Relaxed structures from a DFT study of the gas-phase oxidative addition Ni(PF3)3 + H2 → NiH2(PF3)3

They can include metastable forms and fragments. Learned potentials proposed many of the starting structures.

A free molecule (9 F, 1 Ni and 3 P atoms, singlet), relaxed in ωB97X-D3(BJ):
13
pbc="F F F"
Ni 0.008 0.038 -0.012
F -2.947 0.613 -0.993
P -2.059 0.176 0.22
F -2.808 -1.141 0.609
F -2.712 1.122 1.285
F 2.793 1.038 1.207
P 1.28 0.738 1.484
F 1.462 -0.187 2.732
F 0.952 2.079 2.222
F 2.165 -0.387 -2.31
P 0.788 -0.853 -1.728
F 1.078 -2.387 -1.636
F 0 -0.849 -3.081

A free molecule (9 F, 2 H, 1 Ni and 3 P atoms, singlet), relaxed in ωB97X-D3(BJ):
15
pbc="F F F"
Ni -0.023 0.013 -0.006
F -0.726 -3.033 0.189
P -0.815 -1.663 0.93
F -0.204 -2.098 2.298
F -2.322 -1.722 1.328
F 1.206 -0.352 -2.913
P -0.011 0.148 -2.076
F -0.158 1.562 -2.718
F -1.142 -0.584 -2.863
F -0.037 2.745 1.61
P 0.815 1.523 1.148
F 2.033 2.306 0.568
F 1.424 1.136 2.53
H 1.292 -0.667 0.059
H -1.334 0.685 -0.084

An intermediate (9 F, 2 H, 1 Ni and 3 P atoms, singlet), relaxed in ωB97X-D3(BJ):
15
pbc="F F F"
Ni 0.235 -0.429 -0.049
F -1.12 -1.867 2.449
P -1.157 -0.62 1.5
F -2.689 -0.645 1.174
F -1.2 0.492 2.604
F 2.934 1.222 -0.338
P 1.566 1.1 0.414
F 2.114 1.25 1.873
F 1.074 2.571 0.217
F -0.612 1.476 -2.407
P -0.69 0.008 -1.866
F -0.247 -0.732 -3.174
F -2.235 -0.189 -2.023
H 1.351 -1.648 -0.011
H 0.677 -1.988 -0.363
